Relaxed structures from a DFT study of the reaction O-H* + SnBr4 → O-SnBr3* + HBr (first ligand exchange) on hydroxylated wurtzite ZnO(0001), with 5.6 bridging OH per nm²

They can include metastable forms and reference structures, such as a clean host or a free molecule. Learned potentials proposed many of the starting structures, and made any amorphous part.

A slab (Br4H12O54SnZn48), relaxed in r2SCAN+rVV10 with the first 54 atoms held:
119
Lattice="11.174 0 0 -5.587 9.677 0 0 0 27.5" pbc="T T F"
H 0.863 1.576 6
H 6.45 1.576 6
H 0.863 4.802 6
H 6.45 4.801 6
H 0.863 8.027 6
H 6.45 8.027 6
O 0.86 1.577 6.964
O 6.447 1.577 6.964
O 3.672 3.197 6.997
O 9.259 3.197 6.997
O 0.86 4.803 6.964
O 6.447 4.803 6.964
O -1.915 6.423 6.997
O 3.672 6.423 6.997
O 0.86 8.028 6.964
O 6.447 8.029 6.964
O -1.915 9.648 6.997
O 3.672 9.649 6.997
Zn 4.475 1.585 7.592
Zn 10.062 1.585 7.592
Zn 1.898 3.19 7.625
Zn 7.486 3.19 7.625
Zn -1.112 4.81 7.592
Zn 4.475 4.81 7.592
Zn -3.689 6.416 7.625
Zn 1.899 6.416 7.625
Zn -1.112 8.036 7.592
Zn 4.475 8.036 7.592
Zn -3.689 9.642 7.625
Zn 1.898 9.642 7.625
O 4.606 1.587 9.586
O 10.193 1.587 9.586
O 1.751 3.179 9.559
O 7.339 3.179 9.559
O -0.981 4.812 9.586
O 4.606 4.812 9.586
O 1.752 6.405 9.559
O 7.339 6.405 9.559
O -0.981 8.038 9.586
O 4.606 8.038 9.586
O -3.836 9.63 9.559
O 1.751 9.63 9.559
Zn 3.638 3.2 10.166
Zn 9.225 3.2 10.166
Zn -1.949 6.425 10.166
Zn 3.638 6.425 10.166
Zn -1.949 9.651 10.166
Zn 3.638 9.651 10.166
Zn 0.864 1.565 10.272
Zn 6.451 1.565 10.272
Zn 0.864 4.791 10.272
Zn 6.451 4.79 10.272
Zn 0.864 8.016 10.272
Zn 6.451 8.016 10.272
O 3.6 3.174 12.141
O 9.197 3.216 12.129
O -2.003 6.384 12.127
O 3.596 6.42 12.134
O -1.984 9.627 12.124
O 3.591 9.662 12.137
O 0.89 1.543 12.233
O 6.454 1.593 12.235
O 0.92 4.799 12.235
O 6.421 4.815 12.208
O 6.45 8.017 12.219
O 0.896 8.06 12.228
Zn 4.542 1.56 12.738
Zn 10.149 1.596 12.697
Zn -0.989 4.811 12.727
Zn -1.03 8.003 12.666
Zn 4.545 8.036 12.718
Zn 4.531 4.802 12.759
Zn 7.379 0.001 12.94
Zn 1.794 3.158 12.931
Zn 7.366 3.234 12.877
Zn 1.793 6.442 12.928
Zn 7.347 6.401 12.926
Zn -3.782 9.594 12.927
O 10.143 1.651 14.634
O -1.025 7.915 14.579
O 4.481 8.076 14.646
O 4.513 1.482 14.681
O -0.891 4.803 14.666
O 4.449 4.783 14.687
O 7.378 3.306 14.847
O 1.778 3.067 14.946
O 7.335 6.383 14.894
O 1.772 6.527 14.934
O -3.743 9.511 14.923
O 7.383 0.101 14.983
Zn 9.254 3.259 15.285
Zn -1.951 6.346 15.28
Zn 9.317 0.037 15.359
Zn 0.766 1.429 15.42
Zn 6.322 1.739 15.415
Zn 3.693 3.134 15.416
Zn 3.68 6.437 15.41
Zn 0.733 8.136 15.443
Zn -1.837 9.504 15.388
Zn 0.884 4.801 15.488
Zn 6.252 7.979 15.563
Zn 6.238 4.833 15.676
O 10.911 0.138 16.694
O 5.326 3.079 16.666
O 5.267 6.489 16.686
O -0.506 8.968 16.847
O -1.053 3.393 17.074
O -1.074 6.255 17.062
H -0.906 7.164 17.389
H -0.971 2.562 17.563
H 5.34 3.101 17.628
H 5.228 6.466 17.648
H -0.267 9.463 17.636
H 10.897 0.142 17.657
Br 1.78 4.831 17.81
Br 7.541 4.819 18.495
Sn -1.04 4.857 18.57
Br -0.641 2.887 20.14
Br -0.623 6.701 20.235

A slab (Br4H12O54SnZn48), relaxed in r2SCAN+rVV10 with the first 54 atoms held:
119
Lattice="11.174 0 0 -5.587 9.677 0 0 0 27.5" pbc="T T F"
H 0.863 1.576 6
H 6.45 1.576 6
H 0.863 4.802 6
H 6.45 4.802 6
H 0.863 8.027 6
H 6.45 8.027 6
O 0.86 1.577 6.964
O 6.447 1.577 6.964
O 3.672 3.197 6.997
O 9.259 3.197 6.997
O 0.86 4.803 6.964
O 6.447 4.803 6.964
O -1.915 6.423 6.997
O 3.672 6.423 6.997
O 0.86 8.028 6.964
O 6.447 8.029 6.964
O -1.915 9.648 6.997
O 3.672 9.648 6.997
Zn 4.475 1.585 7.592
Zn 10.062 1.585 7.592
Zn 1.898 3.19 7.626
Zn 7.486 3.19 7.626
Zn -1.112 4.81 7.592
Zn 4.475 4.81 7.592
Zn -3.688 6.416 7.626
Zn 1.898 6.416 7.626
Zn -1.112 8.036 7.592
Zn 4.475 8.036 7.592
Zn -3.688 9.642 7.626
Zn 1.898 9.642 7.626
O 4.606 1.587 9.586
O 10.193 1.587 9.586
O 1.752 3.179 9.559
O 7.339 3.179 9.559
O -0.981 4.812 9.586
O 4.606 4.812 9.586
O 1.752 6.405 9.559
O 7.339 6.405 9.559
O -0.981 8.038 9.586
O 4.606 8.038 9.586
O -3.836 9.63 9.559
O 1.752 9.63 9.559
Zn 3.638 3.2 10.166
Zn 9.225 3.2 10.166
Zn -1.949 6.425 10.166
Zn 3.638 6.425 10.166
Zn -1.949 9.651 10.166
Zn 3.638 9.651 10.166
Zn 0.864 1.565 10.272
Zn 6.451 1.565 10.272
Zn 0.864 4.791 10.272
Zn 6.451 4.79 10.272
Zn 0.864 8.016 10.272
Zn 6.451 8.016 10.272
O 3.591 3.174 12.136
O 9.19 3.209 12.123
O 3.595 6.416 12.133
O -2.003 6.453 12.127
O -1.977 9.621 12.129
O 3.6 9.662 12.141
O 0.868 1.556 12.235
O 6.476 1.606 12.233
O 0.896 4.767 12.228
O 6.45 4.81 12.219
O 0.92 8.028 12.235
O 6.421 8.011 12.208
Zn 4.561 1.564 12.698
Zn 10.13 1.599 12.736
Zn -1.03 4.834 12.665
Zn 4.545 4.801 12.717
Zn -0.99 8.026 12.726
Zn 4.532 8.035 12.759
Zn 1.792 3.149 12.939
Zn 7.392 3.233 12.926
Zn 1.794 6.385 12.928
Zn 7.346 6.426 12.927
Zn -3.807 9.591 12.877
Zn 1.794 9.668 12.93
O 4.555 1.506 14.635
O 4.48 4.759 14.645
O -1.025 4.919 14.578
O 10.1 1.675 14.681
O -0.892 8.031 14.666
O 4.45 8.05 14.687
O -3.796 9.524 14.848
O 7.364 0.086 14.945
O 7.432 3.319 14.921
O 1.772 6.304 14.933
O 7.335 6.445 14.894
O 1.795 3.053 14.983
Zn -1.952 6.488 15.28
Zn -1.92 9.574 15.287
Zn 9.279 0.022 15.413
Zn 0.735 1.413 15.414
Zn 6.352 1.725 15.417
Zn 3.728 3.121 15.356
Zn -1.837 3.33 15.386
Zn 0.732 4.696 15.441
Zn 3.68 6.397 15.409
Zn 0.884 8.03 15.485
Zn 6.251 4.85 15.565
Zn 6.238 7.997 15.678
O 10.91 0.076 16.666
O 5.328 3.024 16.692
O 5.268 6.344 16.687
O -0.509 3.87 16.848
O -1.062 6.576 17.058
O -1.039 9.441 17.072
H -0.895 5.665 17.381
H 10.916 0.059 17.629
H 4.62 0.594 17.564
H -0.267 3.372 17.635
H 5.231 6.367 17.648
H 5.315 3.017 17.655
Br 1.789 8.001 17.808
Br -3.62 8.016 18.479
Sn -1.023 7.974 18.564
Br 4.952 0.264 20.139
Br -0.614 6.129 20.23

A slab (Br3H11O54SnZn48), relaxed in r2SCAN+rVV10 with the first 54 atoms held:
117
Lattice="11.174 0 0 -5.587 9.677 0 0 0 27.5" pbc="T T F"
H 0.863 1.576 6
H 6.45 1.576 6
H 0.863 4.802 6
H 6.45 4.801 6
H 0.863 8.027 6
H 6.45 8.027 6
O 0.86 1.577 6.964
O 6.447 1.577 6.964
O 3.672 3.197 6.997
O 9.259 3.197 6.997
O 0.86 4.803 6.964
O 6.447 4.803 6.964
O -1.915 6.423 6.997
O 3.672 6.423 6.997
O 0.86 8.028 6.964
O 6.447 8.029 6.964
O -1.915 9.648 6.997
O 3.672 9.649 6.997
Zn 4.475 1.585 7.592
Zn 10.062 1.585 7.592
Zn 1.898 3.19 7.625
Zn 7.486 3.19 7.625
Zn -1.112 4.81 7.592
Zn 4.475 4.81 7.592
Zn -3.689 6.416 7.625
Zn 1.899 6.416 7.625
Zn -1.112 8.036 7.592
Zn 4.475 8.036 7.592
Zn -3.689 9.642 7.625
Zn 1.898 9.642 7.625
O 4.606 1.587 9.586
O 10.193 1.587 9.586
O 1.751 3.179 9.559
O 7.339 3.179 9.559
O -0.981 4.812 9.586
O 4.606 4.812 9.586
O 1.752 6.405 9.559
O 7.339 6.405 9.559
O -0.981 8.038 9.586
O 4.606 8.038 9.586
O -3.836 9.63 9.559
O 1.751 9.63 9.559
Zn 3.638 3.2 10.166
Zn 9.225 3.2 10.166
Zn -1.949 6.425 10.166
Zn 3.638 6.425 10.166
Zn -1.949 9.651 10.166
Zn 3.638 9.651 10.166
Zn 0.864 1.565 10.272
Zn 6.451 1.565 10.272
Zn 0.864 4.791 10.272
Zn 6.451 4.79 10.272
Zn 0.864 8.016 10.272
Zn 6.451 8.016 10.272
O 3.608 3.154 12.137
O 9.202 3.233 12.133
O 3.585 6.394 12.125
O -1.989 9.609 12.143
O 3.601 9.649 12.115
O 0.884 1.583 12.207
O 6.463 1.619 12.229
O 0.893 4.773 12.233
O 6.455 4.815 12.217
O -1.981 6.431 12.161
O 6.433 8.022 12.207
O 0.88 8.032 12.25
Zn 4.554 1.542 12.73
Zn 10.15 1.593 12.675
Zn 4.547 4.784 12.707
Zn 4.532 8.018 12.701
Zn -1.002 4.827 12.756
Zn -1.02 8.03 12.796
Zn 7.382 0.001 12.879
Zn 7.395 3.234 12.916
Zn 1.784 6.391 12.93
Zn 7.35 6.43 12.914
Zn -3.831 9.632 12.894
Zn 1.806 3.161 12.953
O 10.113 1.601 14.586
O 4.513 4.725 14.635
O 4.43 7.994 14.622
O 4.57 1.424 14.679
O -0.959 4.886 14.715
O -0.983 8.023 14.779
O -3.884 9.605 14.848
O 7.407 0.114 14.868
O 1.867 3.089 14.947
O 7.448 3.314 14.911
O 1.777 6.361 14.926
O 7.313 6.456 14.894
Zn -1.827 3.225 15.342
Zn -1.97 6.418 15.29
Zn 3.717 9.668 15.322
Zn 6.375 1.699 15.435
Zn 3.764 3.081 15.368
Zn 3.694 6.348 15.36
Zn 0.928 8.088 15.404
Zn -2.012 9.582 15.353
Zn 0.667 1.516 15.583
Zn 0.813 4.659 15.584
Zn 6.263 4.837 15.564
Zn 6.196 8.032 15.559
O 5.38 3.047 16.672
O -0.296 3.079 16.659
O 5.289 6.353 16.696
O 5.265 9.598 16.667
O 0.778 8.688 17.232
O -1.837 6.413 17.369
H 5.264 2.864 17.61
H -0.325 3.233 17.607
H 5.111 6.313 17.64
H 5.168 9.603 17.623
H -2.694 6.738 17.678
Br -2.352 9.582 17.866
Br 1.266 5.511 18.101
Sn -0.406 7.599 18.234
Br -0.74 7.554 20.676

A slab (Br3H11O54SnZn48), relaxed in r2SCAN+rVV10 with the first 54 atoms held:
117
Lattice="11.174 0 0 -5.587 9.677 0 0 0 27.5" pbc="T T F"
H 0.863 1.576 6
H 6.45 1.576 6
H 0.863 4.802 6
H 6.45 4.801 6
H 0.863 8.027 6
H 6.45 8.027 6
O 0.86 1.577 6.964
O 6.447 1.577 6.964
O 3.672 3.197 6.997
O 9.259 3.197 6.997
O 0.86 4.803 6.964
O 6.447 4.803 6.964
O -1.915 6.423 6.997
O 3.672 6.423 6.997
O 0.86 8.028 6.964
O 6.447 8.029 6.964
O -1.915 9.648 6.997
O 3.672 9.649 6.997
Zn 4.475 1.585 7.592
Zn 10.062 1.585 7.592
Zn 1.898 3.19 7.625
Zn 7.486 3.19 7.625
Zn -1.112 4.81 7.592
Zn 4.475 4.81 7.592
Zn -3.689 6.416 7.625
Zn 1.899 6.416 7.625
Zn -1.112 8.036 7.592
Zn 4.475 8.036 7.592
Zn -3.689 9.642 7.625
Zn 1.898 9.642 7.625
O 4.606 1.587 9.586
O 10.193 1.587 9.586
O 1.751 3.179 9.559
O 7.339 3.179 9.559
O -0.981 4.812 9.586
O 4.606 4.812 9.586
O 1.752 6.405 9.559
O 7.339 6.405 9.559
O -0.981 8.038 9.586
O 4.606 8.038 9.586
O -3.836 9.63 9.559
O 1.751 9.63 9.559
Zn 3.638 3.2 10.166
Zn 9.225 3.2 10.166
Zn -1.949 6.425 10.166
Zn 3.638 6.425 10.166
Zn -1.949 9.651 10.166
Zn 3.638 9.651 10.166
Zn 0.864 1.565 10.272
Zn 6.451 1.565 10.272
Zn 0.864 4.791 10.272
Zn 6.451 4.79 10.272
Zn 0.864 8.016 10.272
Zn 6.451 8.016 10.272
O 9.177 0 12.111
O 3.613 3.219 12.145
O 9.182 3.234 12.126
O -1.989 6.385 12.135
O 3.595 6.429 12.142
O -1.996 9.624 12.132
O 0.906 1.54 12.224
O 6.445 1.558 12.21
O 6.421 4.793 12.221
O 0.89 8.046 12.233
O 6.471 7.999 12.226
O 0.898 4.812 12.251
Zn 10.151 1.608 12.648
Zn 4.542 1.575 12.702
Zn -1.029 8.006 12.69
Zn 4.549 8.06 12.678
Zn -1.008 4.81 12.779
Zn 4.542 4.834 12.805
Zn 1.796 3.166 12.903
Zn 7.346 3.177 12.872
Zn 1.798 6.448 12.945
Zn 7.37 6.371 12.92
Zn -3.794 9.593 12.939
Zn 1.802 9.666 12.946
O 4.47 1.543 14.625
O 10.179 1.707 14.559
O -1.052 7.943 14.615
O 4.523 8.184 14.587
O -0.947 4.791 14.738
O 7.324 3.137 14.833
O 4.495 4.901 14.764
O 7.433 0.047 14.933
O 1.79 3.107 14.907
O 7.343 6.303 14.906
O 1.792 6.525 14.981
O -3.792 9.51 14.976
Zn 9.2 3.213 15.262
Zn -1.859 9.568 15.338
Zn 9.348 0.116 15.371
Zn 0.758 1.476 15.42
Zn 3.7 3.192 15.373
Zn 0.879 4.829 15.436
Zn -1.942 6.4 15.427
Zn 3.723 6.584 15.445
Zn 6.286 7.895 15.454
Zn 0.715 8.137 15.474
Zn 6.237 1.564 15.574
Zn 6.321 4.672 15.587
O 5.267 3.096 16.661
O -0.263 9.531 16.658
O 10.663 0.711 16.852
O 5.018 7.188 16.855
O -0.98 6.424 17.108
O -1.621 3.122 17.253
H -1.084 2.305 17.41
H 10.913 0.034 17.492
H 5.254 3.153 17.621
H 5.324 6.647 17.59
H -0.38 9.326 17.591
Br 1.447 4.344 17.858
Sn -1.236 4.867 18.194
Br 7.287 5.144 18.156
Br -1.06 4.69 20.645

A slab (Br3H11O54SnZn48), relaxed in r2SCAN+rVV10 with the first 54 atoms held:
117
Lattice="11.174 0 0 -5.587 9.677 0 0 0 27.5" pbc="T T F"
H 0.863 1.576 6
H 6.45 1.576 6
H 0.863 4.802 6
H 6.45 4.801 6
H 0.863 8.027 6
H 6.45 8.027 6
O 0.86 1.577 6.964
O 6.447 1.577 6.964
O 3.672 3.197 6.997
O 9.259 3.197 6.997
O 0.86 4.803 6.964
O 6.447 4.803 6.964
O -1.915 6.423 6.997
O 3.672 6.423 6.997
O 0.86 8.028 6.964
O 6.447 8.029 6.964
O -1.915 9.648 6.997
O 3.672 9.649 6.997
Zn 4.475 1.585 7.592
Zn 10.062 1.585 7.592
Zn 1.898 3.19 7.625
Zn 7.486 3.19 7.625
Zn -1.112 4.81 7.592
Zn 4.475 4.81 7.592
Zn -3.689 6.416 7.625
Zn 1.899 6.416 7.625
Zn -1.112 8.036 7.592
Zn 4.475 8.036 7.592
Zn -3.689 9.642 7.625
Zn 1.898 9.642 7.625
O 4.606 1.587 9.586
O 10.193 1.587 9.586
O 1.751 3.179 9.559
O 7.339 3.179 9.559
O -0.981 4.812 9.586
O 4.606 4.812 9.586
O 1.752 6.405 9.559
O 7.339 6.405 9.559
O -0.981 8.038 9.586
O 4.606 8.038 9.586
O -3.836 9.63 9.559
O 1.751 9.63 9.559
Zn 3.638 3.2 10.166
Zn 9.225 3.2 10.166
Zn -1.949 6.425 10.166
Zn 3.638 6.425 10.166
Zn -1.949 9.651 10.166
Zn 3.638 9.651 10.166
Zn 0.864 1.565 10.272
Zn 6.451 1.565 10.272
Zn 0.864 4.791 10.272
Zn 6.451 4.79 10.272
Zn 0.864 8.016 10.272
Zn 6.451 8.016 10.272
O 9.201 0.002 12.131
O 3.593 3.18 12.125
O 9.181 3.228 12.147
O -1.993 6.381 12.134
O 3.584 6.433 12.131
O -1.977 9.618 12.122
O 0.883 1.537 12.233
O 6.462 1.588 12.215
O 6.432 4.801 12.213
O 6.465 8.001 12.214
O 0.895 8.058 12.23
O 0.886 4.804 12.26
Zn 4.557 1.565 12.699
Zn 10.145 1.619 12.716
Zn 4.536 4.809 12.717
Zn -1.029 7.995 12.687
Zn 4.56 8.045 12.694
Zn -1.024 4.813 12.8
Zn 7.394 0.006 12.922
Zn 1.79 3.155 12.903
Zn 7.346 3.209 12.927
Zn 1.787 6.446 12.928
Zn 7.361 6.387 12.94
Zn -3.779 9.586 12.911
O 4.508 1.521 14.623
O 4.416 4.808 14.637
O -1.013 7.918 14.608
O 4.512 8.09 14.618
O 10.162 1.707 14.664
O -0.963 4.81 14.773
O 7.445 0.085 14.919
O 1.778 3.074 14.916
O 7.31 3.229 14.897
O 7.328 6.359 14.898
O -3.726 9.506 14.902
O 1.764 6.515 14.966
Zn 9.35 0.052 15.335
Zn 3.699 3.144 15.348
Zn 9.196 3.247 15.336
Zn -1.823 9.542 15.334
Zn 0.789 1.418 15.41
Zn 0.874 4.795 15.404
Zn -1.97 6.421 15.436
Zn 3.69 6.472 15.359
Zn 0.747 8.171 15.431
Zn 6.252 1.624 15.563
Zn 6.192 4.814 15.618
Zn 6.268 7.967 15.567
O 10.963 0.078 16.653
O 5.265 3.152 16.671
O 5.243 6.478 16.66
O -0.23 9.526 16.656
O -1.413 6.611 17.268
O -1.859 3.308 17.391
H 10.886 0.207 17.603
H 5.206 3.205 17.63
H 5.253 6.416 17.62
H -0.397 9.244 17.562
H 8.436 3.055 17.713
Br 1.156 4.45 17.83
Sn -1.49 5.078 18.396
Br 7.127 4.981 18.944
Br -0.838 5.051 20.786

A slab (Br3H11O54SnZn48), relaxed in r2SCAN+rVV10 with the first 54 atoms held:
117
Lattice="11.174 0 0 -5.587 9.677 0 0 0 27.5" pbc="T T F"
H 0.863 1.576 6
H 6.45 1.576 6
H 0.863 4.802 6
H 6.45 4.802 6
H 0.863 8.027 6
H 6.45 8.027 6
O 0.86 1.577 6.964
O 6.447 1.577 6.964
O 3.672 3.197 6.997
O 9.259 3.197 6.997
O 0.86 4.803 6.964
O 6.447 4.803 6.964
O -1.915 6.423 6.997
O 3.672 6.423 6.997
O 0.86 8.028 6.964
O 6.447 8.029 6.964
O -1.915 9.648 6.997
O 3.672 9.648 6.997
Zn 4.475 1.585 7.592
Zn 10.062 1.585 7.592
Zn 1.898 3.19 7.626
Zn 7.486 3.19 7.626
Zn -1.112 4.81 7.592
Zn 4.475 4.81 7.592
Zn -3.688 6.416 7.626
Zn 1.898 6.416 7.626
Zn -1.112 8.036 7.592
Zn 4.475 8.036 7.592
Zn -3.688 9.642 7.626
Zn 1.898 9.642 7.626
O 4.606 1.587 9.586
O 10.193 1.587 9.586
O 1.752 3.179 9.559
O 7.339 3.179 9.559
O -0.981 4.812 9.586
O 4.606 4.812 9.586
O 1.752 6.405 9.559
O 7.339 6.405 9.559
O -0.981 8.038 9.586
O 4.606 8.038 9.586
O -3.836 9.63 9.559
O 1.752 9.63 9.559
Zn 3.638 3.2 10.166
Zn 9.225 3.2 10.166
Zn -1.949 6.425 10.166
Zn 3.638 6.425 10.166
Zn -1.949 9.651 10.166
Zn 3.638 9.651 10.166
Zn 0.864 1.565 10.272
Zn 6.451 1.565 10.272
Zn 0.864 4.791 10.272
Zn 6.451 4.79 10.272
Zn 0.864 8.016 10.272
Zn 6.451 8.016 10.272
O 9.198 0.002 12.129
O 3.596 3.18 12.124
O 9.193 3.21 12.146
O -1.965 6.383 12.136
O 3.615 6.437 12.128
O 0.906 1.541 12.224
O 6.439 1.592 12.214
O 0.891 4.816 12.241
O 6.424 4.776 12.204
O 6.47 8.025 12.226
O 0.864 8.068 12.229
O -1.991 9.609 12.152
Zn 4.538 1.567 12.729
Zn 10.176 1.605 12.725
Zn 4.53 4.796 12.735
Zn -1.039 7.999 12.749
Zn 4.558 8.059 12.704
Zn -1.007 4.793 12.792
Zn 7.368 6.372 12.842
Zn 7.384 0.011 12.898
Zn 1.79 3.169 12.912
Zn 7.36 3.192 12.917
Zn 1.8 6.46 12.879
Zn -3.791 9.617 12.966
O 4.551 8.118 14.64
O 4.474 1.518 14.66
O -0.932 1.67 14.652
O 4.435 4.805 14.663
O -1.052 7.892 14.706
O -0.947 4.786 14.762
O 7.343 6.296 14.795
O 7.415 0.097 14.878
O 1.781 3.152 14.883
O 7.345 3.206 14.886
O 1.833 6.601 14.87
O -3.784 9.518 15.014
Zn 9.302 0.062 15.342
Zn 9.227 3.196 15.326
Zn 3.731 6.484 15.346
Zn 3.672 3.151 15.418
Zn 0.954 4.878 15.386
Zn -1.972 6.319 15.372
Zn 6.34 7.875 15.404
Zn 0.774 8.173 15.426
Zn -1.848 9.556 15.404
Zn 0.8 1.482 15.598
Zn 6.252 1.624 15.567
Zn 6.227 4.772 15.571
O 5.312 3.171 16.683
O 5.352 6.502 16.653
O -0.206 9.523 16.678
O 10.418 0.448 16.919
O 0.906 5.365 17.246
H 9.996 1.933 17.328
O -1.481 2.901 17.29
H 5.199 3.139 17.637
H 5.327 6.489 17.614
H -0.291 9.381 17.626
H 4.999 9.535 17.659
Br -2.291 5.998 17.839
Br 1.761 2.207 17.953
Sn -0.221 4.17 18.196
Br -0.441 4.033 20.642

A slab (Br3H11O54SnZn48), relaxed in r2SCAN+rVV10 with the first 54 atoms held:
117
Lattice="11.174 0 0 -5.587 9.677 0 0 0 27.5" pbc="T T F"
H 0.863 1.576 6
H 6.45 1.576 6
H 0.863 4.802 6
H 6.45 4.802 6
H 0.863 8.027 6
H 6.45 8.027 6
O 0.86 1.577 6.964
O 6.447 1.577 6.964
O 3.672 3.197 6.997
O 9.259 3.197 6.997
O 0.86 4.803 6.964
O 6.447 4.803 6.964
O -1.915 6.423 6.997
O 3.672 6.423 6.997
O 0.86 8.028 6.964
O 6.447 8.029 6.964
O -1.915 9.648 6.997
O 3.672 9.648 6.997
Zn 4.475 1.585 7.592
Zn 10.062 1.585 7.592
Zn 1.898 3.19 7.626
Zn 7.486 3.19 7.626
Zn -1.112 4.81 7.592
Zn 4.475 4.81 7.592
Zn -3.688 6.416 7.626
Zn 1.898 6.416 7.626
Zn -1.112 8.036 7.592
Zn 4.475 8.036 7.592
Zn -3.688 9.642 7.626
Zn 1.898 9.642 7.626
O 4.606 1.587 9.586
O 10.193 1.587 9.586
O 1.752 3.179 9.559
O 7.339 3.179 9.559
O -0.981 4.812 9.586
O 4.606 4.812 9.586
O 1.752 6.405 9.559
O 7.339 6.405 9.559
O -0.981 8.038 9.586
O 4.606 8.038 9.586
O -3.836 9.63 9.559
O 1.752 9.63 9.559
Zn 3.638 3.2 10.166
Zn 9.225 3.2 10.166
Zn -1.949 6.425 10.166
Zn 3.638 6.425 10.166
Zn -1.949 9.651 10.166
Zn 3.638 9.651 10.166
Zn 0.864 1.565 10.272
Zn 6.451 1.565 10.272
Zn 0.864 4.791 10.272
Zn 6.451 4.79 10.272
Zn 0.864 8.016 10.272
Zn 6.451 8.016 10.272
O 3.593 3.193 12.124
O 9.165 3.189 12.124
O -2.003 6.419 12.132
O 3.572 6.416 12.137
O -2.01 9.647 12.123
O 3.592 9.645 12.124
O 0.886 1.571 12.226
O 6.474 1.58 12.227
O 0.894 4.801 12.234
O 6.466 4.796 12.225
O 0.897 8.025 12.235
O 6.464 8.033 12.225
Zn 4.558 1.578 12.683
Zn 10.145 1.582 12.685
Zn -1.027 4.794 12.661
Zn 4.555 4.807 12.695
Zn -1.025 8.043 12.657
Zn 4.551 8.028 12.692
Zn 1.792 3.177 12.941
Zn 7.347 6.416 12.936
Zn 1.792 9.651 12.942
Zn 7.367 3.192 12.967
Zn 1.775 6.412 12.978
Zn -3.809 9.636 12.967
O 4.538 1.558 14.606
O 10.127 1.593 14.608
O -1.033 4.787 14.592
O 4.524 4.808 14.621
O -1.034 8.038 14.587
O 4.52 8.022 14.616
O 1.822 3.168 14.938
O 7.373 6.416 14.931
O 1.819 9.664 14.94
O 7.385 3.202 14.966
O 1.757 6.417 15.033
O -3.789 9.63 14.969
Zn -1.887 6.413 15.175
Zn 3.729 3.176 15.321
Zn 9.299 3.193 15.34
Zn 3.708 6.415 15.336
Zn -1.875 9.632 15.336
Zn 3.728 9.653 15.321
Zn 0.696 4.754 15.53
Zn 0.694 8.08 15.531
Zn 0.686 1.569 15.568
Zn 6.274 1.585 15.565
Zn 6.265 4.81 15.602
Zn 6.26 8.021 15.604
O -0.247 3.208 16.683
O 5.264 3.16 16.7
O 5.294 6.419 16.694
O -0.253 9.61 16.68
O 5.264 9.66 16.701
O -0.503 6.411 16.779
H -0.384 3.175 17.634
H -0.403 9.614 17.629
H 5.122 3.15 17.651
H 5.238 6.422 17.653
H 5.13 9.647 17.652
Br 8.072 4.448 18.377
Sn -1.521 6.391 18.384
Br -3.064 8.363 18.452
Br -0.196 6.331 20.464
